Relaxed point defects in AgAu2Sc3O6 (Cmcm)

Each is one defect in a periodic cell, named by the atoms that it adds and removes. Nearby atoms may have rearranged, and its site needn't be the most stable one. Unless it was free, the lattice is the bulk crystal's, which may come from another functional.

O in place of one Au atom (Ag6Au11O37Sc18, charge -2, atomic moments summing to 0.9 μB), loosely relaxed in r2SCAN:
72
Lattice="-9.6595 0 0 -4.8297 8.3699 0 0 0 -12.2829" pbc="T T T"
Sc -0.072 0.019 -12.186
Sc -9.734 5.561 -12.233
Sc -4.912 2.749 -11.815
O -9.723 1.848 -11.35
O -6.703 1.757 -11.312
O -11.365 4.647 -11.258
O -8.095 4.644 -11.253
O -4.893 4.791 -11.338
O -12.922 7.409 -11.26
O -9.731 7.424 -11.314
O -6.536 7.413 -11.255
O -3.085 1.733 -11.228
O -4.927 2.669 -9.704
Ag -6.84 1.625 -9.173
Au -3.051 1.701 -9.187
Au -8.086 4.646 -9.223
Au -11.355 4.651 -9.226
Ag -4.821 4.944 -9.174
Au -12.919 7.428 -9.227
Ag -9.746 7.408 -9.22
Au -6.54 7.435 -9.223
O -11.363 4.662 -7.185
O -8.084 4.656 -7.186
O -12.908 7.427 -7.185
O -6.538 7.429 -7.184
O -3.26 1.838 -7.148
O -9.713 1.865 -7.121
O -6.523 1.855 -7.066
O -9.724 7.447 -7.118
O -4.885 4.642 -7.044
Sc -0.065 0.035 -6.257
Sc -8.153 2.764 -6.159
Sc -1.617 2.77 -6.189
Sc -9.726 5.575 -6.193
Sc -6.482 0.02 -6.112
Sc -3.304 0 -6.103
Sc -4.906 2.781 -6.137
Sc -6.474 5.568 -6.11
Sc -3.31 5.567 -6.082
O -9.73 3.763 -5.178
O -4.896 6.562 -5.18
O -8.132 0.891 -5.118
O -4.878 0.931 -5.114
O -1.67 0.908 -5.126
O -6.52 3.721 -5.063
O -3.255 3.695 -5.071
O -11.323 6.496 -5.112
O -8.118 6.492 -5.113
Au -8.127 0.89 -3.096
Au -1.676 0.897 -3.094
Ag -9.741 3.761 -3.094
Au -11.323 6.486 -3.082
Au -8.123 6.5 -3.079
Ag -4.913 6.561 -3.101
Ag -4.889 1.022 -3
Au -6.492 3.697 -3.013
Au -3.296 3.683 -3.013
O -8.149 0.866 -1.084
O -1.675 0.881 -1.072
O -11.322 6.486 -1.058
O -8.134 6.484 -1.053
O -3.314 3.649 -0.97
O -6.479 3.677 -0.978
O -9.738 3.77 -1.014
O -4.906 6.565 -1.029
O -4.883 1.003 -0.891
Sc -6.498 0.011 -0.054
Sc -6.471 5.556 -0.071
Sc -3.333 5.553 -0.102
Sc -8.134 8.356 -0.057
Sc -8.165 2.746 -0.034
Sc -1.618 2.753 -0.013

O in place of one Au atom (Ag6Au11O37Sc18, charge -4, atomic moments summing to 0.7 μB), loosely relaxed in r2SCAN:
72
Lattice="-9.6595 0 0 -4.8297 8.3699 0 0 0 -12.2829" pbc="T T T"
Sc -9.759 5.591 -12.27
Sc -0.096 0.05 -12.181
Sc -1.668 2.78 -12.23
Sc -4.98 2.816 -11.721
O -6.758 1.767 -11.385
O -4.912 4.884 -11.424
O -9.742 7.429 -11.392
O -9.753 1.871 -11.325
O -11.391 4.696 -11.257
O -8.129 4.686 -11.263
O -12.948 7.428 -11.298
O -6.562 7.444 -11.275
O -3.137 1.754 -11.209
O -5.104 2.949 -9.768
Ag -6.361 1.229 -9.178
Au -11.373 4.665 -9.219
Au -8.096 4.654 -9.227
Ag -4.764 5.073 -9.172
Ag -9.719 7.26 -9.226
Au -12.863 7.447 -9.243
Au -6.531 7.429 -9.228
Au -3.123 1.675 -9.13
O -11.336 4.638 -7.171
O -8.082 4.629 -7.18
O -12.932 7.368 -7.178
O -6.516 7.402 -7.166
O -9.69 1.833 -7.121
O -3.26 1.811 -7.077
O -6.485 1.899 -7.007
O -4.861 4.59 -6.991
O -9.637 7.374 -7.043
Sc -11.283 8.368 -6.258
Sc -4.875 8.368 -6.251
Sc -8.127 2.734 -6.157
Sc -1.604 2.737 -6.213
Sc -4.893 2.756 -6.069
Sc -9.7 5.544 -6.137
Sc -6.452 5.537 -6.148
Sc -3.297 5.537 -6.082
Sc -8.112 8.34 -6.074
O -9.717 3.714 -5.158
O -4.887 6.534 -5.174
O -8.094 0.845 -5.145
O -4.879 0.876 -5.097
O -1.63 0.888 -5.108
O -8.066 6.443 -5.093
O -11.318 6.49 -5.133
O -6.528 3.72 -5.037
O -3.209 3.674 -5.044
Au -8.139 0.881 -3.122
Au -1.671 0.907 -3.078
Ag -9.755 3.734 -3.079
Au -11.332 6.491 -3.112
Au -8.111 6.488 -3.077
Ag -4.929 6.57 -3.112
Ag -4.912 1.008 -3.004
Au -6.52 3.715 -3.001
Au -3.277 3.678 -2.997
O -8.201 0.894 -1.113
O -1.696 0.931 -1.06
O -11.345 6.51 -1.098
O -8.157 6.521 -1.069
O -4.936 6.631 -1.063
O -6.546 3.726 -0.982
O -3.309 3.677 -0.968
O -9.787 3.776 -1.009
O -4.903 1.035 -0.917
Sc -6.517 0.051 -0.067
Sc -6.497 5.603 -0.085
Sc -3.358 5.594 -0.135
Sc -3.345 0.037 -0.046
Sc -8.194 2.771 -0.017

Ag in place of one O atom (Ag7Au12O35Sc18, charge +1), loosely relaxed in r2SCAN:
72
Lattice="-9.6595 0 0 -4.8297 8.3699 0 0 0 -12.2829" pbc="T T T"
Sc -14.479 8.355 -12.276
Sc -3.237 5.568 -12.218
Sc -8.12 2.812 -12.117
O -9.668 7.394 -11.39
O -9.737 1.814 -11.282
O -3.165 1.874 -11.297
O -11.262 4.624 -11.265
O -4.815 4.604 -11.345
O -6.449 7.431 -11.275
O -12.799 7.451 -11.32
O -8.049 4.757 -11.226
Ag -5.341 0.897 -10.229
Au -7.163 2.358 -9.473
Au -12.83 7.506 -9.261
Ag -9.853 1.819 -9.177
Au -3.086 1.954 -9.227
Au -11.328 4.608 -9.224
Ag -4.886 4.556 -9.241
Au -8.045 4.806 -9.175
Ag -9.717 6.925 -9.183
Au -6.444 7.435 -9.233
O -3.201 1.923 -7.205
O -11.286 4.681 -7.193
O -8.062 4.709 -7.153
O -4.871 4.673 -7.153
O -12.891 7.504 -7.227
O -6.455 7.477 -7.203
O -9.672 1.9 -7.099
O -6.503 1.937 -7.109
O -9.677 7.46 -7.136
Sc -9.671 0.04 -6.15
Sc -3.259 0.041 -6.192
Sc -6.44 0.085 -6.201
Sc -4.885 2.818 -6.181
Sc -3.27 5.622 -6.209
Sc -11.26 2.836 -6.108
Sc -8.067 2.819 -6.098
Sc -9.684 5.631 -6.1
Sc -6.427 5.622 -6.126
O -4.822 0.972 -5.197
O -11.328 6.554 -5.153
O -4.832 6.562 -5.189
O -8.073 0.939 -5.067
O -1.644 0.95 -5.127
O -9.686 3.786 -5.131
O -6.454 3.784 -5.052
O -3.242 3.768 -5.139
O -8.049 6.562 -5.121
Au -1.616 0.922 -3.101
Ag -4.806 0.968 -3.111
Au -3.218 3.747 -3.121
Au -11.3 6.482 -3.143
Au -8.031 6.528 -3.099
Ag -4.815 6.532 -3.094
Au -8.037 0.971 -3.031
Ag -9.623 3.721 -3.044
Au -6.461 3.698 -3.014
O -1.601 0.899 -1.065
O -3.171 3.736 -1.079
O -11.283 6.377 -1.112
O -8.022 6.488 -1.066
O -8.012 1.004 -0.962
O -4.846 0.957 -0.987
O -4.807 6.513 -0.982
O -6.489 3.62 -0.939
O -9.596 3.697 -0.941
Sc -11.272 8.216 -0.319
Sc -4.725 2.847 -0.157
Sc -11.223 2.771 -0.06
Sc -8.036 8.342 -0.059
Sc -9.639 5.551 -0.037
Sc -6.403 5.57 -0.036

Ag in place of one O atom (Ag7Au12O35Sc18, charge +3), loosely relaxed in r2SCAN:
72
Lattice="-9.6595 0 0 -4.8297 8.3699 0 0 0 -12.2829" pbc="T T T"
Sc -9.666 5.581 -12.232
Sc -3.261 5.596 -12.196
O -9.744 7.478 -11.374
O -9.699 1.874 -11.307
O -3.277 1.915 -11.296
O -4.843 4.576 -11.341
O -12.773 7.525 -11.316
O -6.485 7.458 -11.264
O -8.041 4.63 -11.235
O -11.291 4.653 -11.231
Ag -5.512 0.877 -10.078
Au -12.751 7.542 -9.281
Ag -10.085 1.899 -9.219
Au -3.216 1.979 -9.244
Au -7.979 4.625 -9.205
Ag -4.848 4.619 -9.249
Au -11.305 4.67 -9.206
Ag -9.458 6.898 -9.189
Au -6.444 7.44 -9.233
Au -7.49 1.996 -8.948
O -12.829 7.506 -7.261
O -3.185 1.91 -7.229
O -11.25 4.685 -7.201
O -8.006 4.653 -7.184
O -4.824 4.663 -7.173
O -6.427 7.469 -7.219
O -9.638 1.9 -7.14
O -6.432 1.907 -7.099
O -9.628 7.445 -7.138
Sc -9.64 0.032 -6.169
Sc -3.216 0.024 -6.163
Sc -4.814 2.827 -6.158
Sc -12.889 5.615 -6.204
Sc -6.378 0.034 -6.146
Sc -11.227 2.823 -6.135
Sc -9.632 5.617 -6.128
Sc -6.385 5.614 -6.141
Sc -8.044 2.817 -6.006
O -4.784 0.97 -5.194
O -9.659 3.774 -5.154
O -3.197 3.764 -5.151
O -11.278 6.531 -5.151
O -4.792 6.562 -5.206
O -8.04 0.918 -5.09
O -1.599 0.949 -5.129
O -6.411 3.773 -5.07
O -8.006 6.533 -5.112
Au -1.615 0.934 -3.096
Au -8.043 0.957 -3.065
Ag -4.786 0.971 -3.114
Ag -9.703 3.772 -3.081
Au -3.198 3.768 -3.133
Au -11.285 6.459 -3.139
Au -8.027 6.519 -3.077
Ag -4.819 6.544 -3.089
Au -6.452 3.71 -3.042
O -3.146 3.795 -1.092
O -11.291 6.336 -1.108
O -1.636 0.941 -1.044
O -8.048 0.989 -1.007
O -4.887 0.982 -0.993
O -6.495 3.664 -0.981
O -9.694 3.765 -0.983
O -8.065 6.494 -1.025
O -4.82 6.534 -0.95
Sc -11.291 8.191 -0.434
Sc -4.711 2.896 -0.282
Sc -3.245 0.002 -0.071
Sc -8.205 2.857 -0.093
Sc -0.027 0.012 -0.004
Sc -11.27 2.795 -0.001
Sc -6.422 5.591 -0.024

Ag in place of one O atom (Ag7Au12O35Sc18, charge -1), loosely relaxed in r2SCAN:
72
Lattice="-9.6595 0 0 -4.8297 8.3699 0 0 0 -12.2829" pbc="T T T"
Sc -11.269 2.884 -12.165
Sc -6.431 5.671 -12.215
Sc -6.423 0.091 -11.913
O -9.652 1.943 -11.373
O -4.778 4.72 -11.401
O -9.558 7.432 -11.366
O -3.268 1.97 -11.318
O -11.288 4.786 -11.274
O -8.146 4.779 -11.308
O -6.464 7.552 -11.267
O -13.012 7.457 -11.239
Ag -6.403 2.875 -10.431
Ag -8.95 1.801 -9.264
Au -3.321 1.846 -9.265
Ag -4.646 4.697 -9.256
Au -8.12 4.648 -9.25
Au -11.268 4.683 -9.237
Ag -9.304 7.106 -9.203
Au -13.05 7.29 -9.18
Au -6.425 7.471 -9.231
Au -6.218 0.72 -9.124
O -9.633 1.756 -7.155
O -3.256 1.781 -7.212
O -11.289 4.625 -7.201
O -8.082 4.573 -7.213
O -6.464 7.405 -7.196
O -4.824 4.554 -7.147
O -12.935 7.333 -7.127
O -6.472 1.828 -6.996
O -9.629 7.314 -7.03
Sc -1.592 2.71 -6.29
Sc -6.426 5.511 -6.247
Sc -11.252 8.317 -6.185
Sc -8.075 2.694 -6.108
Sc -4.869 2.705 -6.134
Sc -9.678 5.509 -6.085
Sc -3.266 5.5 -6.108
Sc -8.091 8.302 -6.109
Sc -4.845 8.308 -6.121
O -9.712 3.639 -5.189
O -4.882 6.437 -5.178
O -8.077 0.825 -5.05
O -4.82 0.858 -5.118
O -1.632 0.895 -5.129
O -3.191 3.619 -5.147
O -6.471 3.718 -5.128
O -11.312 6.434 -5.073
O -8.009 6.411 -5.121
Au -1.642 0.952 -3.093
Ag -9.752 3.723 -3.124
Au -3.174 3.725 -3.133
Au -6.471 3.77 -3.113
Au -8.018 6.505 -3.101
Ag -4.9 6.529 -3.104
Au -8.017 0.906 -3.011
Ag -4.894 0.885 -3.025
Au -11.319 6.56 -3.038
O -1.643 1.036 -1.057
O -9.765 3.831 -1.056
O -6.488 3.84 -1.085
O -3.104 3.84 -1.107
O -8.001 6.579 -1.08
O -7.953 0.971 -0.956
O -4.888 6.61 -1.025
O -11.31 6.706 -0.999
O -4.944 1.001 -0.918
Sc -4.777 2.924 -0.335
Sc -8.17 2.894 -0.243
Sc -9.68 0.093 -0.054
Sc -3.269 0.091 -0.054
Sc -12.91 5.706 -0.086
Sc -9.689 5.702 -0.136

Ag in place of one O atom (Ag7Au12O35Sc18, charge -3, atomic moments summing to 1.4 μB), loosely relaxed in r2SCAN:
72
Lattice="-9.6595 0 0 -4.8297 8.3699 0 0 0 -12.2829" pbc="T T T"
Sc -3.164 0.046 -12.272
Sc -8.033 2.89 -12.263
Sc -9.569 5.649 -12.262
Sc -9.601 0.044 -12.174
Sc -12.834 5.685 -12.228
O -12.743 7.54 -11.51
O -9.619 1.964 -11.398
O -4.774 4.692 -11.435
O -9.578 7.469 -11.362
O -6.451 7.462 -11.399
O -3.104 1.952 -11.312
O -11.167 4.664 -11.282
O -7.963 4.749 -11.251
Au -6.172 1.944 -10.336
Au -3.229 1.842 -9.266
Ag -5.101 4.352 -9.284
Au -13.034 6.449 -9.267
Ag -9.968 2.243 -9.211
Au -11.173 4.609 -9.242
Au -8.028 4.643 -9.216
Ag -10.302 7.693 -9.244
Au -5.571 7.926 -9.216
Ag -7.851 0.688 -8.753
O -3.271 1.826 -7.22
O -11.291 4.556 -7.207
O -8.089 4.571 -7.186
O -4.951 4.542 -7.131
O -9.751 7.401 -7.083
O -6.555 7.368 -7.07
O -9.705 1.847 -6.996
O -6.535 1.796 -6.997
O -12.87 7.487 -6.878
Sc -3.32 5.562 -6.295
Sc -4.928 2.722 -6.175
Sc -9.717 5.546 -6.199
Sc -6.481 5.551 -6.152
Sc -8.13 8.301 -6.212
Sc -4.923 8.297 -6.17
Sc -8.109 2.73 -6.06
Sc -1.642 2.742 -6.086
Sc -11.305 8.338 -5.952
O -3.279 3.7 -5.155
O -4.892 6.414 -5.163
O -4.8 0.915 -5.107
O -1.716 0.886 -5.097
O -9.73 3.736 -5.135
O -6.498 3.704 -5.066
O -11.312 6.356 -5.099
O -8.135 6.433 -5.118
O -8.157 0.914 -4.98
Au -1.632 0.937 -3.084
Ag -4.761 0.973 -3.061
Au -6.44 3.726 -3.058
Ag -9.631 3.763 -3.08
Au -3.196 3.76 -3.138
Au -11.249 6.435 -3.096
Au -8.066 6.496 -3.103
Ag -4.815 6.496 -3.103
Au -8.031 0.999 -2.989
O -1.554 0.983 -1.07
O -3.075 3.831 -1.108
O -11.157 6.493 -1.079
O -8.008 6.544 -1.086
O -4.763 1.033 -1
O -7.923 1.084 -0.982
O -6.41 3.734 -1.034
O -9.546 3.822 -1.013
O -4.758 6.584 -1.038
Sc -4.688 2.917 -0.181
Sc -11.156 2.843 -0.1
Sc -6.34 5.678 -0.067
Sc -11.173 8.343 -0.134

Ag in place of one O atom (Ag7Au12O35Sc18, charge +2, atomic moments summing to 0.8 μB), loosely relaxed in r2SCAN:
72
Lattice="-9.6595 0 0 -4.8297 8.3699 0 0 0 -12.2829" pbc="T T T"
Sc -3.242 5.577 -12.197
Sc -8.147 2.818 -12.15
O -9.705 7.432 -11.39
O -9.742 1.822 -11.275
O -3.216 1.894 -11.304
O -4.825 4.577 -11.348
O -6.462 7.435 -11.271
O -12.776 7.49 -11.324
O -11.267 4.635 -11.248
O -8.037 4.719 -11.216
Ag -5.414 0.95 -10.239
Au -12.76 7.58 -9.277
Ag -9.964 1.842 -9.176
Au -3.143 1.972 -9.241
Au -7.287 2.198 -9.222
Au -11.309 4.641 -9.217
Ag -4.885 4.552 -9.25
Au -8.017 4.738 -9.183
Ag -9.616 6.96 -9.196
Au -6.448 7.432 -9.236
O -12.862 7.519 -7.251
O -3.198 1.919 -7.222
O -11.272 4.682 -7.2
O -8.044 4.686 -7.164
O -4.859 4.665 -7.17
O -6.444 7.471 -7.215
O -9.662 1.901 -7.106
O -6.495 1.923 -7.089
O -9.661 7.447 -7.139
Sc -9.661 0.037 -6.157
Sc -3.243 0.032 -6.186
Sc -6.419 0.063 -6.173
Sc -4.865 2.82 -6.173
Sc -3.257 5.619 -6.219
Sc -11.252 2.83 -6.112
Sc -9.667 5.622 -6.107
Sc -6.413 5.617 -6.13
Sc -8.065 2.814 -6.048
O -4.804 0.97 -5.2
O -3.232 3.77 -5.15
O -11.315 6.542 -5.156
O -4.814 6.559 -5.202
O -8.066 0.926 -5.065
O -1.632 0.946 -5.128
O -9.682 3.782 -5.128
O -6.438 3.782 -5.052
O -8.034 6.551 -5.118
Au -1.619 0.926 -3.101
Ag -4.795 0.967 -3.119
Au -3.204 3.762 -3.133
Au -11.294 6.463 -3.146
Au -8.029 6.521 -3.092
Ag -4.812 6.536 -3.095
Au -8.043 0.968 -3.033
Ag -9.636 3.73 -3.039
Au -6.461 3.699 -3.017
O -1.614 0.914 -1.059
O -3.145 3.77 -1.094
O -11.284 6.344 -1.117
O -8.036 6.487 -1.052
O -8.028 1.011 -0.968
O -4.856 0.961 -0.999
O -4.804 6.517 -0.968
O -6.505 3.626 -0.946
O -9.607 3.706 -0.929
Sc -11.28 8.198 -0.4
Sc -4.711 2.872 -0.25
Sc -8.048 8.351 -0.066
Sc -11.237 2.777 -0.039
Sc -9.644 5.56 -0.004
Sc -6.407 5.574 -0.041
Sc -4.835 8.362 -0.002

Ag in place of one O atom (Ag7Au12O35Sc18, charge -2, atomic moments summing to 0.7 μB), loosely relaxed in r2SCAN:
72
Lattice="-9.6595 0 0 -4.8297 8.3699 0 0 0 -12.2829" pbc="T T T"
Sc -9.674 5.514 -12.162
Sc -4.773 2.778 -12.117
Sc -4.911 8.269 -12.093
O -9.65 1.884 -11.523
O -4.82 4.698 -11.397
O -6.574 7.294 -11.4
O -3.122 1.765 -11.257
O -8.047 4.514 -11.327
O -11.348 4.591 -11.282
O -12.814 7.238 -11.309
O -9.674 7.344 -11.311
Ag -7.937 1.264 -9.954
Au -5.737 2.461 -9.557
Au -7.993 4.529 -9.261
Au -3.108 1.77 -9.194
Au -11.37 4.712 -9.242
Ag -5.141 5.145 -9.203
Au -12.781 7.101 -9.189
Ag -10.119 8.083 -9.241
Au -5.66 8.139 -9.232
Ag -10.1 2.452 -9.106
O -11.303 4.635 -7.205
O -7.989 4.597 -7.214
O -9.64 7.459 -7.159
O -3.16 1.844 -7.149
O -4.806 4.638 -7.052
O -12.773 7.367 -7.129
O -6.49 7.385 -7.062
O -9.599 1.883 -6.972
O -6.435 1.859 -7.047
Sc -9.638 5.585 -6.295
Sc -4.835 8.336 -6.285
Sc -4.837 2.761 -6.179
Sc -6.379 0.022 -6.115
Sc -11.202 2.767 -6.074
Sc -8.015 2.751 -6.067
Sc -6.397 5.584 -6.121
Sc -3.23 5.559 -6.077
Sc -8.041 8.331 -6.131
O -9.643 3.81 -5.181
O -8.042 0.846 -5.063
O -4.778 0.925 -5.1
O -1.592 0.903 -5.091
O -3.185 3.682 -5.082
O -8.086 6.445 -5.122
O -11.21 6.465 -5.124
O -4.797 6.535 -5.15
O -6.413 3.725 -5.037
Au -1.62 0.872 -3.072
Au -3.235 3.655 -3.07
Ag -9.727 3.798 -3.133
Au -8.094 6.445 -3.101
Au -11.235 6.453 -3.113
Ag -4.848 6.563 -3.098
Au -8.017 0.843 -3.039
Ag -4.859 0.939 -2.998
Au -6.416 3.629 -3.023
O -9.747 3.769 -1.074
O -11.238 6.407 -1.082
O -8.137 6.398 -1.08
O -8.01 0.81 -0.994
O -1.653 0.837 -1.05
O -6.39 3.552 -0.984
O -3.264 3.596 -1.041
O -4.847 6.527 -1.04
O -4.929 0.966 -0.861
Sc -8.189 2.772 -0.31
Sc -3.28 5.514 -0.154
Sc -1.612 2.71 -0.065
Sc -6.44 5.535 -0.085
Sc -11.258 8.181 -0.077
Sc -8.09 8.268 -0.026

Ag in place of one O atom (Ag7Au12O35Sc18, charge -4, atomic moments summing to 0.7 μB), loosely relaxed in r2SCAN:
72
Lattice="-9.6595 0 0 -4.8297 8.3699 0 0 0 -12.2829" pbc="T T T"
Sc -9.534 5.649 -12.269
Sc -9.582 0.047 -12.249
Sc -3.158 0.06 -12.227
Sc -8.045 2.936 -12.119
Sc -12.816 5.693 -12.149
O -9.659 1.911 -11.482
O -12.715 7.587 -11.507
O -4.792 4.682 -11.392
O -7.933 4.852 -11.374
O -6.422 7.472 -11.43
O -3.079 1.984 -11.33
O -11.132 4.651 -11.284
O -9.606 7.483 -11.345
Au -6.055 1.935 -10.318
Au -3.331 1.878 -9.289
Ag -5.18 4.486 -9.26
Ag -10.295 2.064 -9.238
Au -8.019 3.573 -9.216
Au -11.08 4.598 -9.238
Au -12.887 6.473 -9.239
Ag -10.165 7.624 -9.242
Au -5.545 7.768 -9.22
Ag -7.958 0.784 -8.831
O -3.311 1.862 -7.243
O -11.279 4.574 -7.203
O -4.956 4.59 -7.131
O -8.089 4.674 -7.059
O -9.786 7.434 -7.12
O -6.501 1.77 -7.004
O -6.542 7.395 -7.037
O -9.738 1.807 -6.922
O -12.886 7.528 -6.878
Sc -3.315 5.596 -6.289
Sc -8.145 8.334 -6.252
Sc -8.118 2.785 -6.186
Sc -4.94 2.75 -6.168
Sc -9.699 5.555 -6.192
Sc -1.639 2.762 -6.088
Sc -6.516 5.572 -6.116
Sc -4.926 8.321 -6.086
Sc -6.495 0.001 -5.925
O -3.286 3.726 -5.154
O -4.795 0.937 -5.114
O -1.777 0.911 -5.097
O -9.744 3.744 -5.129
O -6.496 3.698 -5.057
O -11.323 6.385 -5.094
O -4.872 6.422 -5.127
O -8.159 6.522 -5.106
O -8.137 0.964 -4.967
Ag -4.748 0.982 -3.072
Au -1.666 0.955 -3.096
Ag -9.602 3.756 -3.081
Au -3.202 3.786 -3.136
Au -11.258 6.444 -3.09
Ag -4.771 6.488 -3.081
Au -8.084 6.568 -3.106
Au -8.001 1.033 -2.979
Au -6.431 3.705 -3.046
O -1.588 0.972 -1.095
O -3.089 3.866 -1.103
O -11.172 6.481 -1.077
O -8.014 6.626 -1.106
O -4.727 1.04 -1.015
O -7.887 1.139 -0.976
O -6.394 3.702 -1.019
O -9.528 3.825 -1.021
O -4.707 6.562 -1.032
Sc -11.133 2.847 -0.158
Sc -4.666 2.918 -0.191
Sc -11.168 8.358 -0.206
Sc -6.368 5.674 -0.101

Ag in place of one Sc atom (Ag7Au12O36Sc17, charge -2), relaxed in r2SCAN:
72
Lattice="-9.6595 0 0 -4.8297 8.3699 0 0 0 -12.2829" pbc="T T T"
Sc -9.657 5.574 -12.273
Sc -6.397 5.602 -12.273
Ag -4.828 8.364 -12.242
O -11.27 4.646 -11.264
O -8.046 4.642 -11.264
O -4.826 4.626 -11.265
O -9.657 7.418 -11.336
O -6.446 1.871 -11.228
O -3.209 1.87 -11.226
O -9.655 2.089 -11.216
O -12.629 7.304 -11.147
O -6.702 7.302 -11.143
Ag -9.66 1.909 -9.189
Au -6.442 1.868 -9.206
Au -3.219 1.875 -9.206
Au -11.272 4.639 -9.236
Au -8.041 4.646 -9.237
Ag -4.832 4.633 -9.189
Au -12.782 7.392 -9.169
Ag -9.663 7.432 -9.249
Au -6.538 7.391 -9.168
O -6.437 1.871 -7.163
O -3.221 1.872 -7.164
O -11.288 4.655 -7.184
O -8.029 4.653 -7.184
O -9.658 1.843 -7.113
O -4.827 4.63 -7.094
O -12.868 7.441 -7.139
O -9.658 7.434 -7.135
O -6.446 7.445 -7.139
Sc -11.249 2.79 -6.157
Sc -8.068 2.789 -6.151
Sc -9.658 5.581 -6.179
Sc -9.658 0 -6.142
Sc -3.244 0 -6.144
Sc -4.829 2.788 -6.114
Sc -6.418 5.579 -6.138
Sc -3.239 5.579 -6.131
Sc -11.243 8.369 -6.146
O -4.829 0.936 -5.157
O -9.659 3.74 -5.197
O -4.83 6.525 -5.174
O -8.039 0.925 -5.149
O -1.62 0.928 -5.149
O -6.457 3.715 -5.107
O -3.201 3.714 -5.107
O -11.265 6.497 -5.127
O -8.051 6.497 -5.13
Au -7.96 0.974 -3.117
Au -1.706 0.972 -3.117
Ag -9.657 3.735 -3.103
Au -6.447 3.721 -3.054
Au -3.218 3.726 -3.055
Au -11.272 6.491 -3.086
Au -8.05 6.499 -3.086
Ag -4.829 6.464 -3.097
Ag -4.828 0.938 -3.044
O -7.8 1.059 -1.141
O -1.844 1.056 -1.139
O -4.833 6.291 -1.069
O -11.275 6.496 -1.065
O -8.042 6.496 -1.065
O -4.83 0.952 -0.957
O -9.661 3.744 -1.027
O -6.44 3.724 -1.025
O -3.218 3.721 -1.027
Sc -3.214 -0.001 -0.012
Sc -11.228 2.766 -0.01
Sc -8.091 2.765 -0.021
Sc -4.828 2.792 -0.013
Sc -3.258 5.601 -0.002
Sc -11.272 8.368 -0.002

Ag in place of one Sc atom (Ag7Au12O36Sc17, charge -1, atomic moments summing to 0.9 μB), relaxed in r2SCAN:
72
Lattice="-9.6595 0 0 -4.8297 8.3699 0 0 0 -12.2829" pbc="T T T"
Sc -6.42 5.595 -12.234
Sc -3.241 5.596 -12.249
O -9.652 1.904 -11.304
O -11.264 4.627 -11.256
O -8.057 4.622 -11.257
O -4.826 4.634 -11.272
O -9.662 7.414 -11.328
O -6.451 1.875 -11.244
O -3.203 1.875 -11.241
O -12.687 7.348 -11.164
O -6.657 7.333 -11.15
Ag -9.652 1.861 -9.236
Au -6.442 1.87 -9.217
Au -3.212 1.879 -9.213
Au -11.271 4.63 -9.224
Au -8.048 4.636 -9.226
Ag -4.83 4.639 -9.183
Au -12.803 7.408 -9.172
Ag -9.665 7.429 -9.238
Au -6.527 7.399 -9.162
O -6.436 1.868 -7.176
O -3.221 1.867 -7.174
O -11.289 4.661 -7.181
O -8.028 4.661 -7.181
O -9.658 1.84 -7.143
O -4.828 4.638 -7.089
O -12.871 7.436 -7.144
O -9.656 7.431 -7.132
O -6.448 7.439 -7.136
Sc -11.246 2.789 -6.173
Sc -8.072 2.789 -6.169
Sc -9.659 5.581 -6.164
Sc -11.243 8.369 -6.15
Sc -3.245 0 -6.139
Sc 0 -0.001 -6.144
Sc -4.829 2.788 -6.125
Sc -6.416 5.58 -6.119
Sc -3.242 5.58 -6.115
O -8.04 0.929 -5.153
O -4.832 0.938 -5.159
O -9.659 3.731 -5.2
O -1.618 0.933 -5.144
O -6.46 3.708 -5.107
O -3.199 3.707 -5.108
O -11.266 6.502 -5.114
O -8.052 6.5 -5.112
O -4.83 6.528 -5.146
Ag -4.823 0.94 -3.053
Au -7.961 0.966 -3.127
Au -1.684 0.961 -3.116
Ag -9.657 3.727 -3.105
Au -6.44 3.73 -3.063
Au -3.216 3.737 -3.064
Au -11.273 6.488 -3.075
Au -8.044 6.497 -3.072
Ag -4.836 6.507 -3.054
O -7.832 1.034 -1.14
O -1.8 1.02 -1.125
O -4.826 0.954 -0.963
O -9.662 3.733 -1.016
O -6.43 3.744 -1.031
O -3.225 3.741 -1.032
O -11.285 6.492 -1.048
O -8.037 6.492 -1.045
O -4.836 6.464 -0.985
Sc -8.068 2.772 -0.055
Sc -6.425 0.001 -0.005
Sc -11.247 2.772 -0.04
Sc -4.828 2.795 -0.004
Sc -9.66 5.572 0
Sc -8.063 8.367 -0.002
Ag -4.83 8.368 -0.002
